Relaxed structures: Fm-3m LaBi(100) on Fddd TiSi2(111)

4 cells of LaBi(100) on 4 of TiSi2(111), with [011] along [10-1]; the film is strained by +4.1% and −1.7% in the plane and −0.1% along its normal. The learned potential PET-MAD placed the film on the substrate, for up to three pairs of terminations. DFT then relaxed up to 6 Å on each side of the interface, with the rest of the substrate held and the rest of the film rigid, and the same atoms of each slab alone.

The interface (16 Bi, 16 La, 64 Si and 32 Ti atoms), relaxed in r2SCAN+rVV10:
128
Lattice="1.1995 4.729 0 -17.8264 4.729 0 0 0 40.32" pbc="T T F"
Si -10.675 3.969 7.203
Si -5.919 3.969 7.203
Si -1.162 3.969 7.203
Si -14.232 8.698 7.203
Si -4.622 2.034 7.781
Si 0.135 2.034 7.781
Si -12.935 6.763 7.781
Si -8.179 6.763 7.781
Ti -13.008 4.309 8.126
Ti -8.252 4.309 8.126
Ti -3.495 4.309 8.126
Ti -16.565 9.038 8.126
Ti -2.32 1.538 8.926
Ti -15.39 6.267 8.926
Ti -10.633 6.267 8.926
Ti -5.877 6.267 8.926
Si -10.588 3.755 9.537
Si -5.832 3.755 9.537
Si -1.075 3.755 9.537
Si -14.145 8.484 9.537
Si 0.089 0.939 10.268
Si -12.981 5.668 10.268
Si -8.225 5.668 10.268
Si -3.468 5.668 10.268
Si -8.295 3.168 10.539
Si -3.538 3.168 10.539
Si -16.608 7.897 10.539
Si -11.852 7.897 10.539
Si -15.452 5.143 11.514
Si -10.696 5.143 11.514
Si -5.939 5.144 11.514
Si -1.183 5.144 11.514
Ti -5.882 2.582 11.823
Ti -1.125 2.582 11.823
Ti -14.195 7.311 11.823
Ti -9.439 7.311 11.823
Ti -13.028 4.511 12.73
Ti -8.272 4.511 12.73
Ti -3.515 4.511 12.73
Ti -16.585 9.24 12.73
Si -3.495 1.989 13.054
Si -16.564 6.718 13.054
Si -11.808 6.718 13.054
Si -7.052 6.718 13.054
Si -10.629 3.903 13.983
Si -5.873 3.903 13.983
Si -1.116 3.903 13.983
Si -14.186 8.632 13.983
Si -1.179 1.402 14.264
Si -14.248 6.131 14.264
Si -9.492 6.131 14.264
Si -4.736 6.131 14.264
Si -8.313 3.315 15.193
Si -3.557 3.315 15.193
Si -16.627 8.044 15.193
Si -11.87 8.044 15.193
Ti -16.606 5.522 15.517
Ti -11.85 5.522 15.517
Ti -7.093 5.522 15.517
Ti -2.337 5.522 15.517
Ti -5.944 2.712 16.437
Ti -1.182 2.735 16.428
Ti -9.505 7.436 16.44
Ti -14.252 7.465 16.441
Si -14.199 4.898 16.687
Si -9.458 4.884 16.7
Si -4.704 4.893 16.709
Si 0.077 4.885 16.685
Si -3.508 2.147 17.697
Si -16.582 6.94 17.706
Si -11.826 6.887 17.721
Si -7.091 6.865 17.709
Si -7.156 4.346 17.975
Si -16.653 4.424 18.045
Si -11.907 4.357 18.008
Si -2.396 4.371 18.012
Si -1.159 1.526 18.598
Si -14.243 6.235 18.645
Si -9.521 6.229 18.696
Si -4.704 6.231 18.754
Ti -4.803 3.724 19.243
Ti -0.027 3.809 19.347
Ti -13.09 8.497 19.349
Ti -9.523 3.7 19.387
Ti -3.556 0.985 20.174
Ti -11.869 5.704 20.213
Ti -16.55 5.943 20.159
Ti -7.142 5.484 20.251
Si -7.097 2.961 20.377
Si -11.951 3.262 20.468
Si -2.729 3.332 20.736
Si -1.112 1.641 20.837
Si -15.601 8.329 20.766
Si -14.129 6.477 20.937
Si -9.444 6.024 21.032
Si -4.739 5.529 21.071
La -13.951 4.213 22.919
La -9.386 3.429 22.951
La -5.009 2.51 23.229
Bi -2.227 4.153 23.311
Bi -6.656 5.298 23.344
Bi -11.15 6.148 23.3
La -0.443 0.509 23.392
Bi -15.591 7.082 23.402
Bi -9.436 3.318 26.495
Bi -13.875 4.42 26.492
Bi -0.506 0.899 26.628
Bi -4.982 2.156 26.579
La -2.159 3.9 26.568
La -6.616 5.122 26.571
La -11.041 6.232 26.555
La -15.466 7.355 26.632
Bi -2.149 3.881 29.827
Bi -6.606 5.063 29.827
Bi -11.062 6.245 29.827
Bi -15.519 7.428 29.827
La -0.514 0.925 29.9
La -4.971 2.107 29.9
La -9.428 3.289 29.9
La -13.884 4.471 29.9
La -2.146 3.89 33.031
La -6.602 5.072 33.031
La -11.059 6.254 33.031
La -15.515 7.436 33.031
Bi -0.517 0.93 33.177
Bi -4.973 2.112 33.177
Bi -9.43 3.295 33.177
Bi -13.887 4.477 33.177

The strained slab of Fm-3m LaBi(100) alone (16 Bi and 16 La atoms), relaxed in r2SCAN+rVV10:
32
Lattice="1.1995 4.729 0 -17.8264 4.729 0 0 0 23.04" pbc="T T F"
Bi -2.158 3.888 6.525
Bi -6.614 5.07 6.525
Bi -11.071 6.253 6.525
Bi -15.528 7.435 6.525
La -0.529 0.932 6.688
La -4.986 2.114 6.688
La -9.442 3.296 6.688
La -13.899 4.479 6.688
La -2.155 3.882 9.848
La -6.612 5.064 9.848
La -11.069 6.247 9.848
La -15.525 7.429 9.848
Bi -0.527 0.927 9.916
Bi -4.984 2.109 9.916
Bi -9.44 3.291 9.916
Bi -13.897 4.473 9.916
Bi -2.157 3.873 13.15
Bi -6.613 5.055 13.15
Bi -11.07 6.237 13.15
Bi -15.526 7.419 13.15
La -0.522 0.916 13.222
La -4.979 2.099 13.222
La -9.435 3.281 13.222
La -13.892 4.463 13.222
La -2.153 3.881 16.354
La -6.61 5.063 16.354
La -11.066 6.246 16.354
La -15.523 7.428 16.354
Bi -0.524 0.922 16.5
Bi -4.981 2.104 16.5
Bi -9.438 3.286 16.5
Bi -13.894 4.468 16.5
